Relaxed surfaces of SrNb4O6 (P4/mmm)

Miller indices refer to the conventional cell with roughly a = 4.2 Å, c = 16.4 Å. A slab's termination, or an adsorbate's site, needn't be the most stable one. Unless it was free, the lattice is the bulk crystal's, which may come from another functional.

A (001) slab (16 Nb, 24 O and 4 Sr atoms), relaxed in r2SCAN with the first 18 atoms held:
44
Lattice="5.9003 0 0 0 5.9003 0 0 0 29.8056" pbc="T T F"
O 1.475 1.475 13.591
O 4.425 1.475 13.591
O 1.475 4.425 13.591
O 4.425 4.425 13.591
Nb 2.95 0 13.765
Nb 0 2.95 13.765
Nb 1.475 1.475 15.712
Nb 4.425 1.475 15.712
Nb 1.475 4.425 15.712
Nb 4.425 4.425 15.712
O 0 0 15.8
O 2.95 2.95 15.8
Nb 2.95 0 17.848
O 1.475 1.475 17.848
O 4.425 1.475 17.848
Nb 0 2.95 17.848
O 1.475 4.425 17.848
O 4.425 4.425 17.848
O 2.686 0.265 7.791
O 0.265 2.686 7.791
Sr 0.15 0.15 8.11
Sr 2.8 2.8 8.11
O 4.425 4.425 9.442
O 4.425 1.475 9.686
Nb 5.879 2.972 9.696
O 1.475 4.425 9.686
Nb 2.972 5.879 9.696
O 1.475 1.475 9.947
O 5.798 3.053 11.634
O 3.053 5.798 11.634
Sr 0.005 0.005 11.884
Sr 2.945 2.945 11.884
O 0 0 19.89
O 2.95 2.95 19.89
Nb 1.475 1.475 20.021
Nb 4.425 1.475 20.021
Nb 1.475 4.425 20.021
Nb 4.425 4.425 20.021
Nb 2.95 0 21.954
Nb 0 2.95 21.954
O 1.475 1.475 22.054
O 4.425 1.475 22.054
O 1.475 4.425 22.054
O 4.425 4.425 22.054

A (100) slab (24 Nb, 36 O and 6 Sr atoms), relaxed in r2SCAN with the first 22 atoms held:
66
Lattice="4.1721 0 0 0 16.2382 0 0 0 25.8303" pbc="T T F"
O 2.086 0 11.872
Sr 0 2.029 11.872
O 2.086 3.862 11.872
Nb 2.086 5.983 11.872
O 0 6.071 11.872
O 2.086 8.119 11.872
O 0 10.168 11.872
Nb 2.086 10.255 11.872
O 2.086 12.376 11.872
Sr 0 14.209 11.872
O 0 0 13.958
Nb 2.086 0 13.958
O 2.086 1.932 13.958
O 0 3.862 13.958
Nb 2.086 4.035 13.958
Nb 0 5.983 13.958
O 0 8.119 13.958
Nb 2.086 8.119 13.958
Nb 0 10.255 13.958
Nb 2.086 12.203 13.958
O 0 12.376 13.958
O 2.086 14.306 13.958
O 0 5.972 7.639
O 2.086 8.119 7.644
O 0 10.266 7.639
O 2.086 3.86 7.744
O 2.086 12.378 7.744
Nb 2.086 5.983 7.757
Nb 2.086 10.256 7.757
O 2.086 0 7.859
Sr 0 2.15 8.032
Sr 0 14.088 8.032
Nb 2.086 8.119 9.646
Nb 0 6.005 9.688
Nb 0 10.233 9.688
O 0 0 9.831
Nb 2.086 0 9.775
O 2.086 1.954 9.823
O 0 3.883 9.836
Nb 2.086 4.076 9.77
O 0 8.119 9.806
Nb 2.086 12.162 9.77
O 0 12.356 9.836
O 2.086 14.284 9.823
O 2.086 0 15.954
O 2.086 3.88 16.087
O 0 6.099 16.085
O 2.086 8.119 16.114
O 0 10.139 16.085
O 2.086 12.358 16.087
Sr 0 2.086 16.153
Nb 2.086 5.991 16.158
Nb 2.086 10.248 16.158
Sr 0 14.152 16.153
O 0 0 17.819
Nb 2.086 0 17.839
O 2.086 1.928 17.996
O 2.086 14.31 17.996
Nb 2.086 4.06 18.111
Nb 0 6.027 18.119
Nb 2.086 8.119 18.141
Nb 0 10.211 18.119
Nb 2.086 12.178 18.111
O 0 3.957 18.292
O 0 12.281 18.292
O 0 8.119 18.57
